Relaxed surfaces of CdZn2O3 (Cmc21)

Miller indices refer to the conventional cell with roughly a = 10.1 Å, b = 5.8 Å, c = 5.4 Å. A slab's termination, or an adsorbate's site, needn't be the most stable one. Unless it was free, the lattice is the bulk crystal's, which may come from another functional.

A (100) slab (6 Cd, 18 O and 12 Zn atoms), relaxed in r2SCAN+rVV10 with the first 12 atoms held:
36
Lattice="5.3008 0 0 0 5.818 0 0 0 27.7905" pbc="T T F"
Zn 2.646 0.953 12.235
Zn 5.297 4.865 12.235
O 0.68 0.879 12.344
O 3.33 4.939 12.344
O 3.33 2.03 13.721
O 0.68 3.788 13.721
Zn 5.297 1.956 13.83
Zn 2.646 3.862 13.83
Cd 2.678 1.03 15.555
O 0.449 1.127 15.555
O 3.1 4.691 15.555
Cd 0.028 4.788 15.555
O 3.318 1.983 7.271
O 0.668 3.835 7.271
Zn 5.158 2.164 7.459
Zn 2.507 3.654 7.459
O 0.661 0.91 8.681
Zn 2.628 0.916 8.725
O 3.312 4.908 8.681
Zn 5.278 4.902 8.725
O 3.081 1.76 10.49
Cd 0.009 1.896 10.541
Cd 2.659 3.922 10.541
O 0.431 4.058 10.49
Zn 5.29 1.954 17.272
Zn 2.639 3.864 17.272
O 3.322 2.029 17.393
O 0.672 3.789 17.393
O 0.669 0.867 18.767
O 3.319 4.951 18.767
Zn 2.634 0.967 18.915
Zn 5.285 4.851 18.915
Cd 5.192 1.973 20.464
Cd 2.541 3.845 20.464
O 3.068 1.782 20.625
O 0.418 4.036 20.625

A (310) slab (8 Cd, 24 O and 16 Zn atoms), relaxed in r2SCAN+rVV10:
48
Lattice="5.3008 0 0 0 10.0803 0 0 0 24.2598" pbc="T T F"
O 0.665 2.391 7.199
O 0.423 6.016 7.184
Cd 2.518 5.96 7.42
O 0.685 9.248 7.476
Zn 2.458 2.442 7.621
Zn 2.505 9.296 7.733
Zn 0.021 0.841 8.107
O 3.359 0.858 8.152
Cd 0.018 4.167 8.186
Zn 0.02 7.604 8.174
O 3.115 4.088 8.332
O 3.357 7.711 8.348
O 0.488 0.981 10.09
O 0.715 7.414 10.066
Zn 2.667 7.517 10.214
Cd 2.698 0.908 10.303
O 0.703 4.211 10.338
Zn 2.657 4.23 10.275
O 3.365 5.889 11.007
Zn 0.038 2.564 11.139
Zn 0.033 5.89 11.068
Cd 0.073 9.191 11.143
O 3.375 2.716 11.278
O 3.146 9.093 11.27
O 0.725 2.354 12.982
O 0.496 6.057 12.99
Zn 2.689 2.506 13.12
Cd 2.723 5.959 13.117
Zn 2.684 9.26 13.192
O 0.715 9.261 13.252
O 3.353 0.859 13.922
Zn 0.007 0.84 13.985
Cd 0.047 4.162 13.957
Zn 0.016 7.633 14.045
O 3.138 4.089 14.17
O 3.365 7.736 14.193
O 0.464 0.982 15.927
O 0.707 7.44 15.912
Cd 2.668 0.903 16.074
O 0.709 4.212 16.108
Zn 2.671 7.546 16.086
Zn 2.672 4.229 16.153
Zn 5.156 5.855 16.527
Zn 5.109 2.628 16.639
O 3.335 5.902 16.784
Cd 5.168 9.191 16.839
O 3.316 2.679 17.061
O 3.074 9.134 17.076

A (100) slab (6 Cd, 18 O and 12 Zn atoms), relaxed in r2SCAN+rVV10:
36
Lattice="5.3008 0 0 0 5.818 0 0 0 28.1387" pbc="T T F"
O 3.356 1.946 7.198
O 0.706 3.872 7.198
Zn 5.159 2.244 7.515
Zn 2.509 3.574 7.515
Cd 2.696 0.952 8.999
O 0.488 1.181 9.02
O 3.138 4.637 9.02
Cd 0.045 4.866 8.999
Zn 0.006 1.984 10.761
O 3.34 2.001 10.843
O 0.689 3.817 10.843
Zn 2.656 3.834 10.761
O 0.69 0.891 12.233
O 3.34 4.927 12.233
Zn 2.658 0.944 12.341
Zn 0.008 4.874 12.341
O 3.109 1.773 14.069
Cd 0.037 1.886 14.069
Cd 2.688 3.932 14.069
O 0.459 4.045 14.069
Zn 2.658 0.944 15.798
Zn 0.008 4.874 15.798
O 0.69 0.891 15.906
O 3.34 4.927 15.906
O 3.34 2.001 17.296
O 0.689 3.817 17.296
Zn 0.006 1.984 17.378
Zn 2.656 3.834 17.378
Cd 2.696 0.952 19.14
O 0.488 1.181 19.119
O 3.138 4.637 19.119
Cd 0.045 4.866 19.14
Zn 5.159 2.244 20.624
Zn 2.509 3.574 20.624
O 3.356 1.946 20.941
O 0.706 3.872 20.941

A (010) slab (8 Cd, 24 O and 16 Zn atoms), relaxed in r2SCAN+rVV10:
48
Lattice="5.3008 0 0 0 10.0903 0 0 0 24.2574" pbc="T T F"
O 3.325 1.831 7.184
O 3.325 8.259 7.184
O 3.095 5.045 7.466
Zn 5.104 1.705 7.647
Cd 5.192 5.045 7.573
Zn 5.104 8.385 7.647
Cd 2.665 0 8.06
O 0.476 0 8.171
Zn 2.667 3.323 8.175
Zn 2.667 6.768 8.175
O 0.707 3.214 8.364
O 0.707 6.877 8.364
O 3.371 3.211 10.072
O 3.371 6.879 10.072
Zn 0.02 3.323 10.243
Zn 0.02 6.768 10.243
O 3.118 0 10.303
Cd 0.03 0 10.365
O 0.492 5.045 11.03
Zn 2.688 1.725 11.123
Cd 2.722 5.045 11.051
Zn 2.688 8.366 11.123
O 0.726 1.841 11.285
O 0.726 8.25 11.285
O 3.376 1.841 12.973
O 3.376 8.25 12.973
Zn 0.038 1.725 13.134
Zn 0.038 8.366 13.134
Cd 0.072 5.045 13.207
O 3.142 5.045 13.227
Cd 2.681 0 13.892
O 0.468 0 13.954
Zn 2.67 3.323 14.014
Zn 2.67 6.768 14.014
O 0.72 3.211 14.185
O 0.72 6.879 14.185
O 3.358 3.214 15.893
O 3.358 6.877 15.893
O 3.127 0 16.087
Zn 0.017 3.323 16.082
Zn 0.017 6.768 16.082
Cd 0.014 0 16.197
Zn 2.453 1.705 16.611
Zn 2.453 8.385 16.611
Cd 2.541 5.045 16.684
O 0.444 5.045 16.791
O 0.675 1.831 17.073
O 0.675 8.259 17.073

A (110) slab (6 Cd, 18 O and 12 Zn atoms), relaxed in r2SCAN+rVV10:
36
Lattice="5.3008 0 0 0 5.8237 0 0 0 27.8354" pbc="T T F"
O 0.685 0.32 7.184
Cd 5.232 2.293 7.341
O 3.115 2.393 7.296
Zn 2.5 0.629 7.495
Zn 0.012 5.319 8.798
O 3.345 5.279 8.754
Zn 2.652 3.451 8.854
O 0.686 3.492 8.999
O 0.465 0.571 10.418
Zn 0.007 2.485 10.548
O 3.34 2.629 10.53
Cd 2.695 0.537 10.568
O 0.698 3.233 12.219
Zn 2.665 3.36 12.215
Cd 0.052 5.323 12.292
O 3.124 5.263 12.406
O 3.346 2.35 13.755
Zn 0.012 2.412 13.858
Zn 2.662 0.529 13.977
O 0.696 0.59 14.081
O 0.473 3.501 15.43
Cd 2.702 3.441 15.543
Zn 0.015 5.405 15.62
O 3.348 5.532 15.616
O 0.69 0.311 17.305
Zn 2.658 0.456 17.288
Cd 0.045 2.404 17.267
O 3.115 2.37 17.417
O 3.336 5.272 18.837
Zn 2.663 3.446 19.037
Zn 0.002 5.313 18.981
O 0.694 3.485 19.082
Zn 5.151 2.311 20.34
O 0.465 0.548 20.54
Cd 2.581 0.647 20.494
O 3.335 2.62 20.652
